Relaxed crystal structures

MoGe (P213), relaxed in r2SCAN:
{"group": "P2_13", "cell": {"a": 4.971}, "sites": [["Mo", "4a", 0.1138, 0.1138, 0.1138], ["Ge", "4a", 0.4028, 0.4028, 0.4028]]}

WGe (P213), relaxed in r2SCAN:
{"group": "P2_13", "cell": {"a": 4.971}, "sites": [["W", "4a", 0.1139, 0.1139, 0.1139], ["Ge", "4a", 0.403, 0.403, 0.403]]}

WSn (P213), relaxed in r2SCAN:
{"group": "P2_13", "cell": {"a": 5.285}, "sites": [["W", "4a", 0.1111, 0.1111, 0.1111], ["Sn", "4a", 0.4034, 0.4034, 0.4034]]}

TaSb (P213), relaxed in r2SCAN:
{"group": "P2_13", "cell": {"a": 5.416}, "sites": [["Ta", "4a", 0.1111, 0.1111, 0.1111], ["Sb", "4a", 0.4055, 0.4055, 0.4055]]}

CrSi (P213), relaxed in r2SCANh:
{"group": "P2_13", "cell": {"a": 4.64}, "sites": [["Cr", "4a", 0.1112, 0.1112, 0.1112], ["Si", "4a", 0.404, 0.404, 0.404]]}
